Relaxed surfaces of Mg3Fe3As4O16 (P21/c)

Miller indices refer to the conventional cell with roughly a = 8.7 Å, b = 5.2 Å, c = 16.3 Å, beta = 111.5°. A slab's termination, or an adsorbate's site, needn't be the most stable one. Unless it was free, the lattice is the bulk crystal's, which may come from another functional.

A (100) slab (16 As, 12 Fe, 12 Mg and 64 O atoms), relaxed in r2SCAN+U with the first 36 atoms held:
104
Lattice="10.2717 0 0 0 16.0565 0 0 0 21.7913" pbc="T T F"
O 0.939 7.108 8.216
O 6.075 7.108 8.216
O 1.628 15.136 8.216
O 6.764 15.136 8.216
O 3.107 2.987 8.734
O 8.243 2.987 8.734
O 4.597 11.015 8.734
O 9.733 11.015 8.734
O 0.472 4.609 9.039
O 5.608 4.609 9.039
O 2.096 12.637 9.039
O 7.231 12.637 9.039
Fe 5.039 2.612 9.107
Fe 10.175 2.612 9.107
Fe 2.665 10.641 9.107
Fe 7.801 10.641 9.107
O 4.772 0.55 9.487
O 9.908 0.55 9.487
O 2.932 8.578 9.487
O 8.068 8.578 9.487
Mg 2.279 4.336 10.037
Mg 7.415 4.336 10.037
Mg 0.289 12.364 10.037
Mg 5.425 12.364 10.037
O 3.04 6.012 10.64
O 8.175 6.012 10.64
O 4.664 14.04 10.64
O 9.8 14.04 10.64
As 2.609 7.592 10.803
As 7.745 7.592 10.803
As 5.095 15.621 10.803
As 10.231 15.621 10.803
O 1.106 2.812 10.894
O 6.242 2.812 10.894
O 1.462 10.84 10.894
O 6.597 10.84 10.894
O 2.888 3.135 5.959
O 8.026 3.137 5.96
O 4.815 11.163 5.959
O 9.949 11.164 5.96
Fe 2.555 4.932 6.295
Fe 7.688 4.933 6.294
O 0.651 5.202 6.275
O 5.784 5.202 6.275
Fe 0.015 12.96 6.292
Fe 5.148 12.959 6.293
O 1.918 13.231 6.274
O 7.051 13.23 6.275
O 3.503 0.763 6.968
O 8.638 0.764 6.968
O 4.202 8.791 6.969
O 9.338 8.791 6.968
As 2.621 2.118 7.275
As 7.757 2.119 7.275
As 5.082 10.146 7.275
As 10.218 10.147 7.275
O 0.979 1.807 7.526
O 6.115 1.808 7.526
O 1.589 9.836 7.526
O 6.725 9.836 7.526
O 3.567 6.029 7.587
O 8.703 6.029 7.587
O 4.136 14.057 7.587
O 9.271 14.057 7.585
Mg 2.577 8.016 7.653
Mg 7.714 8.015 7.653
Mg 5.127 16.044 7.653
Mg 10.262 16.043 7.652
As 0.123 5.751 7.78
As 5.257 5.751 7.781
As 2.446 13.779 7.78
As 7.581 13.778 7.78
O 1.022 7.709 11.356
O 6.158 7.708 11.358
O 1.546 15.737 11.358
O 6.682 15.737 11.357
O 3.692 3.048 11.787
O 8.828 3.049 11.787
Mg 4.791 6.367 11.839
Mg 9.927 6.367 11.837
O 4.011 11.076 11.788
O 9.147 11.078 11.784
Mg 2.913 14.395 11.838
Mg 8.049 14.395 11.838
Fe 2.455 1.479 12.012
Fe 7.591 1.479 12.012
O 8.831 8.023 12.05
Fe 0.113 9.508 12.012
Fe 5.25 9.508 12.013
O 3.694 8.023 12.051
O 4.009 16.052 12.05
O 9.144 16.052 12.05
As 0.177 3.211 12.303
As 5.313 3.21 12.303
As 2.391 11.238 12.303
As 7.528 11.239 12.302
O 0.45 4.842 12.577
O 5.584 4.841 12.578
O 2.119 12.869 12.577
O 7.255 12.87 12.579
O 0.902 2.129 13.337
O 6.039 2.128 13.337
O 1.664 10.158 13.338
O 6.804 10.157 13.336

A (100) slab (16 As, 12 Fe, 12 Mg and 64 O atoms), relaxed in r2SCAN+U with the first 32 atoms held:
104
Lattice="10.2717 0 0 0 16.0565 0 0 0 21.7913" pbc="T T F"
O 0.902 2.129 5.958
O 6.039 2.128 5.957
O 1.664 10.158 5.956
O 6.804 10.157 5.958
O 0.45 4.842 6.717
O 5.584 4.841 6.716
O 2.119 12.869 6.717
O 7.255 12.87 6.716
As 0.177 3.211 6.992
As 5.313 3.21 6.991
As 2.391 11.238 6.991
As 7.528 11.239 6.993
O 3.694 8.023 7.244
O 8.831 8.023 7.245
O 4.009 16.052 7.244
O 9.144 16.052 7.244
Fe 2.455 1.479 7.282
Fe 7.591 1.479 7.283
Fe 0.113 9.508 7.282
Fe 5.25 9.508 7.282
O 3.692 3.048 7.507
O 8.828 3.049 7.508
Mg 4.791 6.367 7.455
Mg 9.927 6.367 7.457
O 4.011 11.076 7.506
O 9.147 11.078 7.51
Mg 2.913 14.395 7.456
Mg 8.049 14.395 7.456
O 1.022 7.709 7.939
O 6.158 7.708 7.936
O 1.546 15.737 7.937
O 6.682 15.737 7.937
O 1.11 2.836 8.452
O 6.246 2.836 8.451
As 2.613 7.606 8.472
As 7.749 7.606 8.472
O 1.458 10.863 8.451
O 6.593 10.865 8.452
As 5.091 15.634 8.472
As 10.227 15.634 8.472
O 3.109 5.972 8.659
O 8.245 5.972 8.659
O 4.595 14 8.659
O 9.73 14 8.659
Mg 2.282 4.261 9.301
Mg 7.418 4.26 9.299
Mg 0.285 12.287 9.298
Mg 5.422 12.289 9.301
O 4.676 0.583 9.733
O 9.812 0.583 9.733
O 3.028 8.611 9.733
O 8.162 8.611 9.733
Fe 5.027 2.642 10.141
Fe 10.163 2.642 10.141
Fe 2.677 10.67 10.141
Fe 7.812 10.67 10.142
O 0.504 4.688 10.312
O 5.64 4.688 10.31
O 2.063 12.716 10.309
O 7.199 12.716 10.313
O 3.146 3.038 10.676
O 8.282 3.038 10.675
O 4.557 11.067 10.676
O 9.693 11.066 10.675
O 1.009 7.239 10.852
O 6.145 7.238 10.852
O 1.558 15.267 10.852
O 6.695 15.268 10.851
As 0.217 5.926 11.467
As 5.352 5.925 11.466
As 2.352 13.953 11.465
As 7.487 13.955 11.467
Mg 5.062 0.044 11.594
Mg 10.197 0.044 11.594
Mg 2.642 8.073 11.594
Mg 7.778 8.072 11.594
O 3.659 6.144 11.715
O 8.795 6.144 11.717
O 4.045 14.172 11.714
O 9.18 14.172 11.717
O 0.943 1.845 11.755
O 6.079 1.846 11.756
O 1.625 9.874 11.756
O 6.76 9.874 11.756
As 2.574 2.15 12.083
As 7.71 2.15 12.083
As 5.129 10.179 12.084
As 10.265 10.179 12.083
O 3.452 0.789 12.371
O 8.587 0.789 12.371
O 4.252 8.818 12.372
O 9.388 8.817 12.372
Fe 2.676 4.995 12.98
Fe 7.811 4.995 12.979
O 0.831 5.536 12.992
O 5.964 5.533 12.99
Fe 5.027 13.024 12.98
Fe 10.164 13.023 12.979
O 1.74 13.561 12.99
O 6.873 13.565 12.992
O 2.78 3.178 13.4
O 7.917 3.179 13.399
O 4.924 11.207 13.4
O 10.059 11.207 13.399

A (100) slab with H added as an adsorbate (16 As, 12 Fe, 1 H, 12 Mg and 64 O atoms, net moment 0.4 μB), relaxed in r2SCAN+U with the first 32 atoms held:
105
Lattice="10.2717 0 0 0 16.0565 0 0 0 21.7913" pbc="T T F"
O 0.902 2.129 5.958
O 6.039 2.128 5.957
O 1.664 10.158 5.956
O 6.804 10.157 5.958
O 0.45 4.842 6.717
O 5.584 4.841 6.716
O 2.119 12.869 6.717
O 7.255 12.87 6.716
As 0.177 3.211 6.992
As 5.313 3.21 6.991
As 2.391 11.238 6.991
As 7.528 11.239 6.993
O 3.694 8.023 7.244
O 8.831 8.023 7.245
O 4.009 16.052 7.244
O 9.144 16.052 7.244
Fe 2.455 1.479 7.282
Fe 7.591 1.479 7.283
Fe 0.113 9.508 7.282
Fe 5.25 9.508 7.282
O 3.692 3.048 7.507
O 8.828 3.049 7.508
Mg 4.791 6.367 7.455
Mg 9.927 6.367 7.457
O 4.011 11.076 7.506
O 9.147 11.078 7.51
Mg 2.913 14.395 7.456
Mg 8.049 14.395 7.456
O 1.022 7.709 7.939
O 6.158 7.708 7.936
O 1.546 15.737 7.937
O 6.682 15.737 7.937
O 1.111 2.835 8.459
O 6.237 2.822 8.457
As 2.613 7.607 8.472
As 7.75 7.614 8.475
O 1.458 10.859 8.455
O 6.599 10.872 8.463
As 5.088 15.622 8.463
As 10.225 15.63 8.476
O 3.113 5.972 8.66
O 8.256 5.98 8.666
O 4.579 13.991 8.662
O 9.715 13.998 8.682
Mg 7.393 4.287 9.239
Mg 2.27 4.28 9.313
Mg 0.279 12.278 9.295
Mg 5.379 12.266 9.277
O 3.035 8.613 9.734
O 8.157 8.626 9.737
O 4.75 0.554 9.768
O 9.807 0.578 9.754
Fe 4.962 2.646 10.086
Fe 10.178 2.649 10.119
Fe 2.68 10.667 10.13
Fe 7.807 10.684 10.13
O 0.502 4.689 10.33
O 5.618 4.688 10.266
O 2.078 12.719 10.301
O 7.179 12.809 10.282
O 8.276 3.106 10.649
O 3.101 3.023 10.697
O 4.55 11.073 10.693
O 9.668 11.107 10.714
O 1.005 7.241 10.86
O 6.164 7.212 10.904
O 1.609 15.268 10.863
O 6.828 15.337 11.29
As 0.208 5.933 11.481
As 5.345 5.892 11.464
As 2.403 13.942 11.459
Mg 4.998 0.035 11.64
Mg 10.266 0.037 11.594
Mg 2.637 8.075 11.59
Mg 7.779 8.095 11.6
As 7.538 13.828 11.604
O 3.655 6.133 11.722
O 8.787 6.166 11.745
O 1.619 9.878 11.741
O 4.108 14.179 11.706
H 7.751 0.132 11.84
O 0.892 1.845 11.813
O 6.027 1.934 11.782
O 6.755 9.894 11.767
O 9.218 14.191 11.868
As 2.536 2.164 12.124
As 7.636 2.341 12.055
As 5.117 10.168 12.095
As 10.266 10.19 12.099
O 8.46 0.825 12.24
O 3.416 0.802 12.425
O 4.259 8.788 12.366
O 9.384 8.832 12.392
Fe 2.664 5.019 13.003
O 5.945 5.41 12.977
O 0.811 5.541 13.013
Fe 4.991 12.981 13.017
O 1.851 13.548 13.01
Fe 7.83 5.077 13.056
Fe 0.007 13.018 13.074
O 6.914 13.289 13.066
O 2.742 3.198 13.434
O 8.051 3.211 13.42
O 4.86 11.169 13.427
O 10.112 11.199 13.439

A (100) slab with H added as an adsorbate (16 As, 12 Fe, 1 H, 12 Mg and 64 O atoms, net moment 1 μB), relaxed in r2SCAN+U with the first 32 atoms held:
105
Lattice="10.2717 0 0 0 16.0565 0 0 0 21.7913" pbc="T T F"
O 0.902 2.129 5.958
O 6.039 2.128 5.957
O 1.664 10.158 5.956
O 6.804 10.157 5.958
O 0.45 4.842 6.717
O 5.584 4.841 6.716
O 2.119 12.869 6.717
O 7.255 12.87 6.716
As 0.177 3.211 6.992
As 5.313 3.21 6.991
As 2.391 11.238 6.991
As 7.528 11.239 6.993
O 3.694 8.023 7.244
O 8.831 8.023 7.245
O 4.009 16.052 7.244
O 9.144 16.052 7.244
Fe 2.455 1.479 7.282
Fe 7.591 1.479 7.283
Fe 0.113 9.508 7.282
Fe 5.25 9.508 7.282
O 3.692 3.048 7.507
O 8.828 3.049 7.508
Mg 4.791 6.367 7.455
Mg 9.927 6.367 7.457
O 4.011 11.076 7.506
O 9.147 11.078 7.51
Mg 2.913 14.395 7.456
Mg 8.049 14.395 7.456
O 1.022 7.709 7.939
O 6.158 7.708 7.936
O 1.546 15.737 7.937
O 6.682 15.737 7.937
O 6.25 2.805 8.445
O 1.455 10.862 8.448
O 1.116 2.841 8.454
As 2.61 7.602 8.468
As 7.749 7.606 8.475
O 6.596 10.868 8.456
As 5.091 15.628 8.465
As 10.226 15.638 8.475
O 3.091 5.965 8.619
O 8.242 5.969 8.644
O 4.594 13.997 8.658
O 9.723 14.007 8.67
Mg 2.282 4.29 9.347
Mg 7.381 4.287 9.278
Mg 0.256 12.267 9.282
Mg 5.4 12.271 9.299
O 4.671 0.571 9.731
O 9.803 0.594 9.735
O 3.026 8.614 9.723
O 8.124 8.59 9.761
Fe 4.967 2.642 10.063
O 5.537 4.713 10.114
Fe 2.666 10.663 10.138
Fe 10.196 2.659 10.158
Fe 7.777 10.653 10.171
O 2.034 12.713 10.304
O 7.171 12.738 10.323
O 0.536 4.655 10.364
O 3.125 3.017 10.706
O 8.264 3.037 10.667
O 4.541 11.062 10.686
O 9.658 11.073 10.677
O 0.96 7.24 10.789
O 1.549 15.27 10.837
O 6.704 15.313 10.914
O 6.111 7.182 10.962
As 5.248 5.836 11.391
As 0.244 5.925 11.497
O 3.552 6.139 11.533
As 2.332 13.95 11.453
As 7.464 13.959 11.491
Mg 5.006 0.017 11.589
Mg 10.189 0.035 11.588
Mg 2.592 8.043 11.565
Mg 7.771 8.015 11.642
O 6.031 1.866 11.743
O 8.828 6.116 11.693
O 1.6 9.872 11.734
O 4.029 14.161 11.7
O 0.921 1.829 11.792
O 6.724 9.84 11.763
O 9.155 14.199 11.751
As 7.661 2.122 11.994
As 2.555 2.148 12.124
As 5.095 10.146 12.091
As 10.246 10.175 12.077
O 3.432 0.781 12.404
O 8.612 0.861 12.448
O 4.189 8.805 12.375
O 9.372 8.819 12.38
Fe 7.499 5.275 12.826
O 5.543 5.133 12.908
Fe 2.807 5.003 12.992
O 0.964 5.615 12.992
Fe 4.998 12.993 12.969
Fe 10.157 13.02 12.976
O 1.725 13.578 12.984
O 6.841 13.553 13.006
O 2.727 3.172 13.441
O 7.806 3.2 13.405
O 4.897 11.184 13.405
O 10.056 11.21 13.393
H 8.518 2.853 13.964

A (100) slab with H added as an adsorbate (16 As, 12 Fe, 1 H, 12 Mg and 64 O atoms, net moment 1 μB), relaxed in r2SCAN+U with the first 32 atoms held:
105
Lattice="10.2717 0 0 0 16.0565 0 0 0 21.7913" pbc="T T F"
O 0.902 2.129 5.958
O 6.039 2.128 5.957
O 1.664 10.158 5.956
O 6.804 10.157 5.958
O 0.45 4.842 6.717
O 5.584 4.841 6.716
O 2.119 12.869 6.717
O 7.255 12.87 6.716
As 0.177 3.211 6.992
As 5.313 3.21 6.991
As 2.391 11.238 6.991
As 7.528 11.239 6.993
O 3.694 8.023 7.244
O 8.831 8.023 7.245
O 4.009 16.052 7.244
O 9.144 16.052 7.244
Fe 2.455 1.479 7.282
Fe 7.591 1.479 7.283
Fe 0.113 9.508 7.282
Fe 5.25 9.508 7.282
O 3.692 3.048 7.507
O 8.828 3.049 7.508
Mg 4.791 6.367 7.455
Mg 9.927 6.367 7.457
O 4.011 11.076 7.506
O 9.147 11.078 7.51
Mg 2.913 14.395 7.456
Mg 8.049 14.395 7.456
O 1.022 7.709 7.939
O 6.158 7.708 7.936
O 1.546 15.737 7.937
O 6.682 15.737 7.937
O 1.465 10.851 8.449
O 1.109 2.839 8.451
O 6.236 2.836 8.455
As 2.615 7.608 8.488
As 7.751 7.588 8.461
O 6.611 10.868 8.463
As 5.091 15.624 8.464
As 10.222 15.643 8.482
O 3.12 5.97 8.637
O 8.249 5.956 8.627
O 4.611 13.987 8.641
O 9.725 14.007 8.669
Mg 2.329 4.246 9.291
Mg 7.444 4.251 9.259
Mg 0.291 12.284 9.268
Mg 5.456 12.302 9.328
O 4.644 0.565 9.717
O 9.774 0.593 9.732
O 3.117 8.642 9.702
O 8.016 8.514 9.812
Fe 4.992 2.631 10.073
Fe 2.737 10.689 10.096
Fe 10.172 2.678 10.178
O 5.7 4.808 10.235
Fe 7.82 10.643 10.18
O 2.079 12.745 10.24
O 0.66 4.67 10.376
O 7.211 12.708 10.372
O 8.258 3.045 10.637
O 1.127 7.286 10.642
O 9.713 11.06 10.642
O 3.176 3.054 10.723
O 4.599 11.097 10.707
O 1.478 15.247 10.905
O 6.716 15.287 10.851
As 0.437 6.004 11.433
As 2.352 13.949 11.432
As 7.457 13.967 11.515
Mg 5.043 0.027 11.572
Mg 10.11 0.082 11.61
As 5.301 5.712 11.62
O 3.678 6.197 11.63
Mg 2.681 8.086 11.572
O 0.945 1.805 11.686
O 6.032 1.821 11.652
O 9.041 6.243 11.678
Mg 7.906 8.03 11.74
O 1.695 9.936 11.731
O 4.047 14.185 11.651
O 6.788 9.828 11.762
O 9.138 14.232 11.818
O 6.413 6.844 12.01
As 2.549 2.137 12.1
As 7.615 2.237 12.057
As 0.065 10.23 12.064
As 5.167 10.18 12.104
O 4.28 8.824 12.348
O 3.452 0.788 12.381
O 9.518 8.844 12.377
O 8.586 0.978 12.481
Fe 8.312 4.938 12.842
O 1.171 5.866 12.949
O 5.053 4.615 12.975
Fe 4.948 13.019 12.977
Fe 10.22 13.081 12.987
O 1.832 13.47 12.967
O 6.78 13.623 13.02
Fe 2.861 4.949 13.079
H 5.833 4.046 13.22
O 7.419 3.357 13.33
O 4.982 11.203 13.425
O 10.085 11.263 13.368
O 2.563 3.119 13.453
